Relaxed structures from a DFT study of an O vacancy near the interface of amorphous SiO2 on amorphous InGaZnO4 (model 2)

They can include metastable forms and reference structures, such as a clean host or a free molecule. Learned potentials proposed many of the starting structures, and made any amorphous part.

A reaction's end (Ga20H2In20O150Si35Zn20), relaxed in r2SCAN:
247
Lattice="11 0 0 0 11 0 0 0 26.7144" pbc="T T T"
In 0.033 8.99 0.049
In 8.456 5.773 0.105
O 3.543 9.027 0.09
Zn 9.062 1.131 0.239
O 7.031 1.448 0.156
Zn 10.763 3.482 0.624
O 7.275 3.963 0.589
O 6.775 6.913 0.747
O 6.831 9.482 0.877
Zn 5.933 0.174 0.987
O 9.784 10.509 0.982
Ga 2.579 10.482 1.098
Zn 2.698 7.534 1.208
O 9.753 7.766 1.265
Zn 2.391 2.515 1.732
O 3.992 6.221 1.674
O 4.261 0.004 1.785
O 9.565 2.382 1.792
O 1.475 9.131 1.792
O 1.054 4.038 2.019
O 9.123 5.306 2.112
O 1.658 0.812 2.154
In 8.514 9.204 2.247
Zn 10.594 0.697 2.442
Zn 10.732 6.535 2.356
In 7.926 3.416 2.607
In 5.752 6.641 2.577
O 3.579 3.314 2.945
O 1.51 6.808 2.935
In 2.863 5.223 3.176
O 6.617 1.98 3.357
O 7.491 7.631 3.451
Ga 4.574 10.244 3.472
O 8.951 10.797 3.525
O 6.775 5.059 3.648
Ga 1.637 8.566 3.63
O 3.537 8.741 3.704
In 0.079 3.592 3.798
Ga 8.512 5.975 3.84
O 6.375 10.171 3.754
Zn 4.836 2.38 4.03
O 0.173 1.617 4.237
Zn 1.927 0.805 4.266
Ga 7.375 0.643 4.419
O 9.164 4.056 4.41
O 4.447 6.249 4.408
O 10.081 6.738 4.427
O 3.868 0.615 4.488
O 0.917 9.993 4.603
Zn 10.086 0.086 5.145
O 1.55 4.631 5.066
Zn 6.887 8.665 5.112
Ga 5.734 5.139 5.326
Ga 3.718 7.706 5.448
O 1.788 7.768 5.543
O 8.627 1.333 5.644
O 4.569 3.638 5.593
O 5.024 9.011 5.952
Ga 2.766 3.608 6.123
In 0.243 6.331 6.126
O 6.64 6.733 6.127
O 8.304 9.566 6.094
O 6.163 0.968 6.24
O 2.357 1.792 6.275
In 9.018 3.241 6.411
O 7.034 4.225 6.412
In 4.296 0.073 6.518
Ga 1.082 9.472 6.456
O 10.985 10.97 6.919
O 3.961 6.676 7.033
O 9.537 5.311 7.12
Zn 7.838 0.391 7.286
Zn 6.123 2.694 7.274
Ga 7.719 5.795 7.332
O 2.68 9.882 7.255
Ga 0.881 1.488 7.406
O 10.874 3.022 7.406
Zn 5.551 7.755 7.487
O 10.857 8.327 7.455
Ga 9.035 8.841 7.58
O 2.778 4.117 7.878
O 8.019 2.281 8.124
O 1.043 6.106 8.192
Ga 2.939 5.949 8.35
O 8.184 7.406 8.363
O 4.382 0.636 8.59
Zn 10.961 4.517 8.656
O 8.354 10.134 8.78
Zn 3.3 2.528 8.883
O 5.353 3.081 9
O 5.394 8.772 9.03
O 1.631 1.452 9.093
O 7.142 5.261 9.076
Ga 0.625 7.831 9.248
In 3.506 9.73 9.176
O 2.533 7.782 9.567
Ga 8.564 2.727 9.802
O 4.09 5.761 9.818
Ga 8.669 6.189 9.833
Ga 5.59 4.668 9.912
Zn 9.811 10.592 10.01
O 9.463 4.407 10.135
O 0.468 9.588 10.066
O 9.916 1.528 10.18
O 10.293 7.074 10.259
In 7 8.958 10.29
In 5.219 1.35 10.433
Ga 0.652 2.026 10.516
O 1.018 3.842 10.834
O 3.648 2.668 10.876
O 7.3 2.186 11.07
Ga 3.618 7.107 11.135
O 3.452 10.626 11.057
O 7.831 7.136 11.196
O 6.071 10.634 11.306
O 8.708 9.75 11.515
Ga 2.709 3.954 11.694
O 5.804 4.777 11.747
O 5.245 7.886 11.824
In 1.53 10.152 11.772
Zn 10.581 4.743 11.891
O 0.867 1.138 12.098
O 2.917 5.737 12.252
In 9.6 7.962 12.271
O 2.665 8.309 12.317
In 7.639 0.444 12.378
Zn 6.792 3.399 12.638
In 4.372 9.667 12.727
In 6.595 6.447 12.782
O 10.753 6.343 12.885
Zn 1.376 7.2 13.297
O 6.149 1.789 13.424
O 0.277 9.071 13.387
O 2.487 3.522 13.475
O 10.229 3.492 13.537
O 7.952 4.759 13.471
O 8.959 0.751 13.822
O 8.09 7.606 13.848
O 2.391 10.551 13.806
In 0.853 2.162 13.875
O 5.497 10.459 14.225
In 3.315 5.239 14.301
O 5.152 6.37 14.425
Si 9.042 4.097 14.494
Si 1.108 9.932 14.538
Si 5.542 0.995 14.714
O 0.108 0.139 15.003
Si 9.47 0.025 15.136
O 4.101 1.635 15.111
O 8.171 3.01 15.328
O 2.107 6.663 15.27
O 8.91 9.538 15.33
Si 8.128 8.139 15.377
O 1.56 2.483 15.723
O 9.681 5.012 15.675
Si 5.241 7.293 15.791
O 6.581 8.153 15.878
O 3.999 8.328 15.862
O 1.421 9.081 15.863
O 6.503 1.159 16.025
Si 3.109 2.488 16.032
O 3.767 4.079 16.101
Si 2.468 7.927 16.27
Si 7.886 1.887 16.448
O 9.106 0.834 16.479
O 8.902 7.287 16.501
Si 9.166 5.782 17.003
O 5.052 6.211 16.987
Si 4.518 4.758 17.431
O 3.225 2.059 17.57
O 7.823 5.134 17.639
O 7.88 2.499 17.941
O 5.682 3.784 17.909
O 2.399 7.831 17.886
O 10.219 5.779 18.2
O 0.94 0.783 18.359
Si 7.209 3.871 18.442
O 3.501 4.914 18.648
Si 2.127 1.875 18.72
O 1.394 3.213 19.233
O 10.189 9.725 19.226
H 1.2 6.368 19.266
Si 2.753 8.202 19.445
Si 0.078 0.071 19.537
Si 10.824 6.167 19.65
O 3.41 9.69 19.564
O 3.104 1.33 19.899
O 7.308 3.979 20.049
O 3.764 7.091 20.015
Si 3.713 5.491 20.16
O 10.07 1.102 20.289
O 9.937 7.359 20.343
O 1.512 8.164 20.495
Si 9.528 8.913 20.526
Si 2.866 10.883 20.533
O 10.896 4.859 20.639
O 1.248 10.717 20.646
Si 1.221 3.916 20.687
O 5.124 5.12 20.8
H 1.271 9.003 20.914
O 7.923 8.972 20.874
O 2.515 4.845 21.026
Si 6.453 4.425 21.363
Si 9.542 0.522 21.719
O 7.922 0.45 21.761
O 1.149 2.729 21.784
O 10.047 9.923 21.754
O 3.449 10.867 22.006
Si 7.393 9.933 22.111
O 5.972 3.146 22.241
O 5.793 9.819 22.223
O 7.294 5.444 22.273
O 10.131 1.442 22.899
Si 4.639 10.61 23.04
Si 0.546 2.19 23.173
O 8.856 7.336 23.346
O 9.585 4.9 23.424
Si 8.251 5.831 23.527
O 5.271 0.986 23.598
O 7.988 9.697 23.608
Si 5.48 2.582 23.658
O 1.444 1.161 24.054
O 4.049 3.219 24.169
O 0.499 3.433 24.187
O 0.937 5.955 24.271
Si 8.945 8.61 24.346
O 3.978 9.81 24.264
Si 10.78 4.832 24.485
O 6.599 2.936 24.785
O 3.235 7.3 24.774
O 10.396 9.075 24.808
O 7.569 5.658 24.953
Si 4.037 8.604 25.331
Si 2.08 6.316 25.363
O 5.617 8.261 25.442
Si 1.25 1.231 25.672
Si 3.527 3.457 25.686
O 2.81 4.896 25.835
O 8.197 8.213 25.757
O 10.254 4.848 26.043
O 10.833 1.807 26.204
O 2.438 2.316 26.255
O 1.56 10.766 26.269
Si 6.435 2.925 26.4
Si 6.782 8.242 26.528
O 1.343 7.077 26.586
O 4.817 3.15 26.662

A reaction's end (Ga20H2In20O150Si35Zn20), relaxed in HSE06:
247
Lattice="11 0 0 0 11 0 0 0 26.7144" pbc="T T T"
In 8.343 5.646 0.037
O 6.949 1.362 0.086
In 0.015 9.03 0.087
O 3.55 9.079 0.105
Zn 8.998 1.122 0.2
O 7.225 3.854 0.494
Zn 10.698 3.487 0.626
O 6.745 6.848 0.728
Zn 5.878 0.07 0.927
O 6.838 9.418 0.916
O 9.754 10.539 0.979
Ga 2.554 10.539 1.101
Zn 2.712 7.592 1.232
O 9.813 7.855 1.366
O 9.478 2.373 1.736
Zn 2.322 2.585 1.739
O 4.003 6.277 1.711
O 4.24 0.02 1.802
O 1.489 9.177 1.806
O 0.962 4.077 2.033
O 9.048 5.312 2.044
O 1.636 0.862 2.148
Zn 10.746 6.508 2.323
In 8.533 9.225 2.278
Zn 10.554 0.753 2.427
In 7.895 3.419 2.585
In 5.765 6.665 2.595
O 1.523 6.838 2.939
O 3.516 3.365 2.961
In 2.886 5.287 3.21
O 6.598 2.021 3.388
O 7.489 7.64 3.456
Ga 4.56 10.28 3.49
O 8.932 10.822 3.534
O 6.766 5.073 3.642
Ga 1.64 8.594 3.638
O 3.534 8.776 3.736
Ga 8.51 5.972 3.797
O 6.356 10.197 3.782
In 0.096 3.639 3.858
Zn 4.799 2.417 4.021
O 0.157 1.655 4.217
Zn 1.908 0.829 4.267
Ga 7.359 0.671 4.422
O 9.15 4.049 4.37
O 4.458 6.286 4.423
O 10.099 6.673 4.392
O 3.855 0.641 4.512
O 0.917 10.016 4.611
Zn 10.086 0.119 5.144
O 1.555 4.67 5.089
Zn 6.884 8.686 5.125
Ga 5.742 5.16 5.331
Ga 3.718 7.737 5.465
O 1.785 7.797 5.546
O 8.614 1.348 5.645
O 4.561 3.684 5.58
O 5.028 9.029 5.981
Ga 2.775 3.648 6.147
In 0.249 6.367 6.116
O 6.633 6.734 6.143
O 8.309 9.572 6.107
O 6.161 0.979 6.266
O 2.344 1.844 6.276
In 9.005 3.252 6.388
O 7.042 4.233 6.412
In 4.307 0.083 6.533
Ga 1.093 9.505 6.464
O 0.001 0.001 6.912
O 3.946 6.706 7.041
O 9.541 5.325 7.081
Zn 7.85 0.393 7.289
Zn 6.157 2.702 7.293
Ga 7.731 5.803 7.329
O 2.692 9.904 7.272
Ga 0.88 1.522 7.409
O 10.857 3.04 7.373
O 10.866 8.351 7.445
Zn 5.545 7.757 7.507
Ga 9.042 8.846 7.587
O 2.812 4.147 7.901
O 8.047 2.288 8.132
O 1.039 6.114 8.171
O 8.204 7.403 8.347
Ga 2.945 5.984 8.373
O 4.393 0.639 8.605
Zn 10.914 4.548 8.603
O 8.362 10.128 8.789
Zn 3.313 2.54 8.893
O 5.394 3.09 9.02
O 1.628 1.496 9.091
O 7.166 5.275 9.073
O 5.407 8.765 9.065
Ga 0.634 7.84 9.236
In 3.528 9.725 9.185
O 2.541 7.759 9.547
Ga 8.594 2.717 9.812
O 4.148 5.786 9.817
Ga 8.677 6.209 9.834
Ga 5.631 4.678 9.929
Zn 9.812 10.586 10.031
O 9.477 4.41 10.128
O 0.483 9.595 10.053
O 9.942 1.523 10.196
O 10.287 7.108 10.237
In 7.008 8.986 10.311
In 5.269 1.373 10.418
Ga 0.673 2.005 10.548
O 3.693 2.663 10.869
O 1.03 3.801 10.909
O 7.346 2.183 11.098
Ga 3.661 7.088 11.148
O 3.452 10.58 11.067
O 7.836 7.156 11.193
O 6.081 10.666 11.298
O 8.698 9.755 11.529
Ga 2.728 3.911 11.705
O 5.906 4.779 11.757
In 1.536 10.118 11.764
Zn 10.566 4.689 11.922
O 5.257 7.886 11.885
O 0.904 1.11 12.127
O 2.976 5.686 12.253
In 9.61 7.966 12.266
O 2.665 8.27 12.277
In 7.624 0.433 12.422
Zn 6.903 3.414 12.678
O 10.733 6.33 12.835
In 6.639 6.45 12.795
In 4.354 9.656 12.754
Zn 1.414 7.079 13.197
O 0.275 9.064 13.32
O 6.202 1.828 13.473
O 2.582 3.445 13.477
O 10.31 3.47 13.62
O 8.044 4.742 13.574
O 2.412 10.471 13.816
O 8.939 0.674 13.877
In 0.93 2.131 13.905
O 8.114 7.597 13.853
O 5.537 10.488 14.186
In 3.43 5.126 14.287
O 5.226 6.279 14.443
Si 1.107 9.855 14.508
Si 9.15 4.099 14.597
Si 5.599 1.002 14.739
O 0.138 0.072 15.009
O 2.124 6.535 15.072
O 4.162 1.613 15.178
Si 9.501 10.958 15.171
Si 8.124 8.102 15.39
O 8.973 9.461 15.383
O 8.303 3.014 15.454
O 1.633 2.462 15.745
O 3.961 8.241 15.739
O 9.841 5.018 15.761
Si 5.254 7.271 15.761
O 6.558 8.185 15.825
O 1.388 8.924 15.788
O 6.577 1.141 16.036
Si 3.166 2.446 16.114
Si 2.444 7.755 16.11
O 3.836 4.035 16.174
O 9.156 0.762 16.517
Si 7.961 1.84 16.501
O 8.787 7.196 16.53
O 5.085 6.242 16.996
Si 9.398 5.825 17.099
Si 4.651 4.759 17.441
O 3.237 1.945 17.629
O 2.378 7.405 17.666
O 5.939 3.896 17.773
O 8.281 5.027 17.949
O 7.939 2.392 18.015
O 10.582 6.186 18.133
O 0.796 0.799 18.412
Si 7.383 3.816 18.502
O 3.703 4.821 18.715
Si 2.14 1.692 18.774
O 1.553 3.093 19.319
Si 2.155 7.716 19.262
O 10.032 9.811 19.295
O 2.488 9.28 19.522
Si 10.883 0.177 19.602
Si 0.096 6.607 19.633
O 3.06 0.865 19.82
O 7.264 3.861 20.102
O 3.303 6.962 20.122
Si 3.793 5.445 20.215
O 9.826 1.19 20.317
O 0.362 5.192 20.44
O 9.953 7.486 20.422
Si 2.496 10.533 20.545
Si 9.438 9.006 20.615
Si 1.376 3.943 20.677
O 5.287 5.432 20.764
O 0.949 10.879 20.805
O 7.837 9.002 20.954
O 2.809 4.555 21.128
Si 6.464 4.504 21.351
Si 9.379 0.629 21.78
O 0.962 2.866 21.799
O 7.769 0.502 21.896
O 9.872 10.034 21.854
O 3.272 10.381 21.916
O 5.796 3.327 22.229
O 7.421 5.45 22.204
O 1.213 8.163 22.231
Si 7.319 9.951 22.203
O 5.731 9.789 22.286
H 0.73 8.826 22.735
H 1.177 7.378 22.786
O 10.004 1.561 22.935
Si 4.474 10.548 22.948
Si 0.448 2.258 23.187
O 4.918 1.069 23.254
O 9.674 4.97 23.396
O 8.864 7.367 23.364
Si 8.305 5.845 23.486
Si 5.285 2.601 23.556
O 7.906 9.689 23.703
O 1.341 1.183 24.025
O 3.917 3.273 24.16
O 0.51 3.467 24.247
O 0.982 5.994 24.296
O 3.977 9.89 24.329
Si 8.912 8.617 24.389
Si 10.811 4.878 24.51
O 6.432 2.773 24.703
O 3.255 7.333 24.809
O 10.363 9.093 24.839
O 7.562 5.587 24.864
Si 2.108 6.356 25.415
Si 4.045 8.652 25.352
O 5.62 8.291 25.468
Si 1.187 1.258 25.652
Si 3.458 3.474 25.691
O 8.204 8.135 25.791
O 2.804 4.934 25.898
O 10.24 4.901 26.043
O 10.77 1.82 26.183
O 2.355 2.355 26.245
Si 6.347 2.824 26.325
O 1.532 10.807 26.265
Si 6.784 8.199 26.55
O 4.752 3.111 26.634
O 1.352 7.123 26.608

A reaction's end (Ga20H2In20O150Si35Zn20), relaxed in HSE06:
247
Lattice="11 0 0 0 11 0 0 0 26.7144" pbc="T T T"
O 6.99 1.403 0.129
In 8.393 5.673 0.062
In 0.034 9.006 0.058
O 3.549 9.045 0.061
Zn 9.043 1.124 0.206
Zn 10.741 3.48 0.627
O 7.245 3.908 0.585
O 6.79 6.874 0.738
Zn 5.906 0.096 0.929
O 6.846 9.434 0.882
O 9.783 10.525 0.971
Ga 2.577 10.503 1.094
Zn 2.717 7.554 1.193
O 9.805 7.828 1.32
O 9.518 2.371 1.748
Zn 2.37 2.554 1.735
O 4.016 6.257 1.7
O 1.501 9.144 1.787
O 4.26 10.985 1.788
O 1.012 4.049 2.032
O 1.666 0.835 2.146
O 9.098 5.315 2.07
In 8.539 9.215 2.247
Zn 10.752 6.52 2.328
Zn 10.586 0.731 2.42
In 7.933 3.413 2.613
In 5.778 6.649 2.58
O 1.529 6.82 2.934
O 3.55 3.347 2.964
In 2.892 5.264 3.194
O 6.621 2.015 3.392
O 7.497 7.641 3.446
Ga 4.57 10.264 3.487
O 8.944 10.803 3.52
O 6.788 5.075 3.649
Ga 1.649 8.578 3.625
O 3.539 8.763 3.729
In 0.112 3.618 3.842
Ga 8.523 5.983 3.803
O 6.366 10.189 3.774
Zn 4.824 2.402 4.035
O 0.169 1.636 4.21
Zn 1.921 0.81 4.262
Ga 7.379 0.652 4.406
O 9.176 4.047 4.381
O 4.461 6.273 4.416
O 10.098 6.702 4.407
O 3.867 0.629 4.506
O 0.923 9.999 4.6
Zn 10.091 0.109 5.136
O 1.56 4.658 5.08
Zn 6.889 8.678 5.117
Ga 5.748 5.156 5.325
Ga 3.719 7.725 5.457
O 1.785 7.787 5.544
O 8.616 1.335 5.641
O 4.571 3.675 5.59
O 5.027 9.023 5.968
Ga 2.778 3.637 6.135
In 0.249 6.36 6.116
O 6.632 6.734 6.142
O 8.306 9.569 6.106
O 6.153 0.979 6.274
O 2.346 1.833 6.271
In 9.001 3.244 6.387
O 7.044 4.232 6.41
In 4.305 0.076 6.534
Ga 1.093 9.494 6.457
O 0.006 10.995 6.903
O 3.937 6.708 7.045
O 9.537 5.323 7.084
Zn 7.835 0.392 7.285
Zn 6.136 2.708 7.29
Ga 7.726 5.801 7.329
O 2.689 9.898 7.268
Ga 0.879 1.519 7.4
O 10.85 3.035 7.371
Zn 5.539 7.759 7.497
O 10.864 8.356 7.46
Ga 9.039 8.848 7.587
O 2.79 4.143 7.886
O 8.03 2.293 8.127
O 1.029 6.121 8.18
O 8.202 7.402 8.349
Ga 2.926 5.973 8.363
O 4.37 0.642 8.608
Zn 10.897 4.551 8.594
O 8.354 10.13 8.787
Zn 3.288 2.554 8.905
O 5.357 3.098 9.013
O 5.399 8.781 9.044
O 1.609 1.503 9.092
O 7.133 5.286 9.07
In 3.515 9.727 9.184
Ga 0.614 7.846 9.255
O 2.517 7.784 9.575
Ga 8.569 2.73 9.807
O 4.091 5.784 9.823
Ga 8.653 6.21 9.836
Ga 5.587 4.691 9.914
Zn 9.796 10.598 10.032
O 9.457 4.42 10.117
O 0.452 9.592 10.091
O 9.915 1.536 10.196
O 10.273 7.095 10.256
In 6.992 8.985 10.3
In 5.232 1.371 10.418
Ga 0.646 2.028 10.539
O 3.669 2.675 10.892
O 1.02 3.82 10.908
O 7.306 2.189 11.077
O 3.429 10.591 11.062
Ga 3.602 7.101 11.157
O 7.81 7.159 11.194
O 6.061 10.66 11.293
O 8.681 9.756 11.528
Ga 2.713 3.933 11.732
O 5.831 4.795 11.741
O 5.222 7.89 11.849
In 1.518 10.141 11.785
Zn 10.574 4.744 11.902
O 0.87 1.131 12.116
O 2.936 5.716 12.271
In 9.578 7.97 12.271
O 2.643 8.293 12.328
In 7.612 0.448 12.391
Zn 6.792 3.405 12.645
In 4.345 9.66 12.729
In 6.584 6.458 12.785
O 10.729 6.36 12.868
Zn 1.348 7.204 13.323
O 6.147 1.795 13.436
O 0.264 9.069 13.394
O 2.502 3.518 13.513
O 7.946 4.746 13.508
O 10.224 3.479 13.553
O 8.919 0.702 13.845
O 8.074 7.603 13.849
O 2.377 10.534 13.81
In 0.856 2.17 13.88
O 5.477 10.464 14.203
In 3.317 5.242 14.317
O 5.15 6.362 14.435
Si 9.04 4.076 14.515
Si 1.094 9.927 14.542
Si 5.535 0.99 14.713
O 0.091 0.127 15.007
O 4.102 1.632 15.119
Si 9.457 10.993 15.151
O 2.104 6.661 15.269
O 8.187 2.98 15.351
Si 8.118 8.117 15.382
O 8.924 9.499 15.352
O 1.561 2.458 15.726
O 9.691 4.984 15.692
Si 5.24 7.281 15.799
O 6.573 8.149 15.881
O 3.997 8.31 15.873
O 1.42 9.072 15.862
O 6.497 1.136 16.021
Si 3.107 2.483 16.034
O 3.761 4.074 16.107
Si 2.465 7.921 16.27
O 9.089 0.792 16.496
Si 7.879 1.852 16.456
O 8.873 7.245 16.498
Si 9.167 5.755 17.013
O 5.063 6.193 16.987
Si 4.524 4.744 17.432
O 3.225 2.058 17.572
O 7.843 5.09 17.657
O 5.686 3.768 17.9
O 2.393 7.819 17.882
O 7.862 2.456 17.951
O 10.223 5.789 18.202
O 0.945 0.786 18.359
Si 7.207 3.835 18.444
Si 2.133 1.87 18.723
O 3.516 4.905 18.652
O 1.409 3.209 19.242
O 10.194 9.725 19.215
H 1.208 6.376 19.255
Si 2.769 8.191 19.432
Si 0.086 0.064 19.528
O 3.418 9.681 19.533
Si 10.835 6.174 19.646
O 3.109 1.314 19.894
O 7.296 3.946 20.048
O 3.789 7.088 19.992
Si 3.725 5.492 20.156
O 10.084 1.096 20.281
O 9.956 7.367 20.341
O 1.547 8.148 20.5
Si 9.54 8.917 20.514
Si 2.874 10.861 20.512
O 10.909 4.866 20.63
O 1.258 10.693 20.625
Si 1.233 3.926 20.685
O 5.13 5.121 20.802
H 1.288 8.987 20.9
O 7.939 8.972 20.862
O 2.522 4.859 21.02
Si 6.456 4.419 21.355
Si 9.554 0.52 21.708
O 10.056 9.925 21.739
O 7.939 0.444 21.757
O 1.157 2.747 21.788
O 3.458 10.822 21.982
Si 7.417 9.927 22.103
O 5.972 3.155 22.244
O 7.312 5.445 22.238
O 5.819 9.816 22.208
O 10.14 1.444 22.882
Si 4.653 10.595 23.013
Si 0.547 2.199 23.167
O 8.861 7.327 23.343
O 9.587 4.902 23.417
Si 8.252 5.826 23.502
O 5.256 0.985 23.56
Si 5.467 2.575 23.646
O 8.007 9.685 23.599
O 1.441 1.171 24.049
O 4.04 3.211 24.157
O 0.488 3.435 24.183
O 4.016 9.795 24.244
O 0.934 5.951 24.277
Si 8.953 8.595 24.346
Si 10.775 4.834 24.481
O 6.578 2.909 24.783
O 3.236 7.302 24.757
O 10.395 9.06 24.822
O 7.543 5.638 24.91
Si 4.049 8.596 25.316
Si 2.085 6.321 25.354
O 5.621 8.235 25.456
Si 1.243 1.246 25.665
Si 3.517 3.458 25.669
O 8.204 8.184 25.749
O 2.827 4.906 25.818
O 10.232 4.846 26.031
O 10.826 1.813 26.19
O 2.418 2.339 26.244
O 1.562 10.788 26.267
Si 6.402 2.878 26.393
Si 6.798 8.204 26.526
O 4.794 3.131 26.65
O 1.361 7.08 26.58
